Relaxed structures from a DFT study of rutile TiO2 with 1 Al for Ti and 1 Ta for Ti in 8 formula units; lowest arrangement found, (001) film at -2% biaxial strain

They can include metastable forms, forms that only their symmetry keeps from distorting, and reference structures, such as a clean host or a free molecule. Many lattices were held, and may come from another functional. Learned potentials proposed many of the starting structures, and made any amorphous part.

A crystal, started in the rutile structure (AlTaTi6O16), relaxed in PBEsol while clamped as a (001) film:
{"group": "Cm", "cell": {"a": 13.534, "b": 6.378, "c": 6.351, "beta": 117.94}, "sites": [["Al", "2a", 0.3725, 0, 0.8726], ["O", "2a", 0.0006, 0, 0.306], ["O", "2a", 0.2478, 0.5, 0.0529], ["O", "2a", 0.2479, 0.5, 0.4433], ["O", "2a", 0.2518, 0, 0.9447], ["O", "2a", 0.2518, 0, 0.5603], ["O", "2a", 0.4934, 0, 0.7962], ["O", "2a", 0.4949, 0, 0.1883], ["O", "2a", 0.4996, 0.5, 0.6969], ["O", "4b", 0.122, 0.1981, 0.1219], ["O", "4b", 0.1243, 0.3042, 0.6248], ["O", "4b", 0.3729, 0.3015, 0.8741], ["O", "4b", 0.3755, 0.1984, 0.3745], ["Ta", "2a", 0.2473, 0, 0.2498], ["Ti", "2a", 0.004, 0.5, 0.4909], ["Ti", "2a", 0.1146, 0.5, 0.0954], ["Ti", "2a", 0.1214, 0, 0.6264], ["Ti", "2a", 0.2503, 0.5, 0.7452], ["Ti", "2a", 0.3697, 0.5, 0.3748], ["Ti", "2a", 0.4886, 0.5, 0.9943]]}

A crystal, started in the rutile structure (AlTaTi6O16), relaxed in r2SCAN+rVV10 while clamped as a (001) film:
{"group": "Cm", "cell": {"a": 13.554, "b": 6.365, "c": 6.331, "beta": 117.82}, "sites": [["Al", "2a", 0.3727, 0, 0.8725], ["O", "2a", 0.0003, 0, 0.3048], ["O", "2a", 0.2474, 0.5, 0.0521], ["O", "2a", 0.2476, 0.5, 0.4429], ["O", "2a", 0.2523, 0, 0.9444], ["O", "2a", 0.2523, 0, 0.5606], ["O", "2a", 0.4934, 0, 0.7968], ["O", "2a", 0.4942, 0, 0.188], ["O", "2a", 0.4998, 0.5, 0.6964], ["O", "4b", 0.1222, 0.1978, 0.1221], ["O", "4b", 0.1241, 0.304, 0.6241], ["O", "4b", 0.3729, 0.3008, 0.8734], ["O", "4b", 0.3752, 0.1984, 0.3744], ["Ta", "2a", 0.2476, 0, 0.2486], ["Ti", "2a", 0.0041, 0.5, 0.4953], ["Ti", "2a", 0.1141, 0.5, 0.1015], ["Ti", "2a", 0.1219, 0, 0.6241], ["Ti", "2a", 0.2509, 0.5, 0.7477], ["Ti", "2a", 0.3697, 0.5, 0.3731], ["Ti", "2a", 0.4887, 0.5, 0.9918]]}

A crystal, started in the rutile structure (AlTaTi6O16), relaxed in LDA while clamped as a (001) film:
{"group": "Cm", "cell": {"a": 13.438, "b": 6.326, "c": 6.289, "beta": 117.87}, "sites": [["Al", "2a", 0.3729, 0, 0.8725], ["O", "2a", 0, 0, 0.3046], ["O", "2a", 0.247, 0.5, 0.442], ["O", "2a", 0.2476, 0.5, 0.0525], ["O", "2a", 0.2519, 0, 0.5603], ["O", "2a", 0.252, 0, 0.9439], ["O", "2a", 0.4935, 0, 0.796], ["O", "2a", 0.4947, 0, 0.1889], ["O", "2a", 0.4998, 0.5, 0.6965], ["O", "4b", 0.1215, 0.198, 0.1213], ["O", "4b", 0.1245, 0.3037, 0.6248], ["O", "4b", 0.3727, 0.3009, 0.873], ["O", "4b", 0.3758, 0.1988, 0.3751], ["Ta", "2a", 0.2475, 0, 0.2479], ["Ti", "2a", 0.0043, 0.5, 0.4961], ["Ti", "2a", 0.1147, 0.5, 0.102], ["Ti", "2a", 0.1215, 0, 0.6227], ["Ti", "2a", 0.2506, 0.5, 0.748], ["Ti", "2a", 0.3698, 0.5, 0.3745], ["Ti", "2a", 0.4888, 0.5, 0.9918]]}
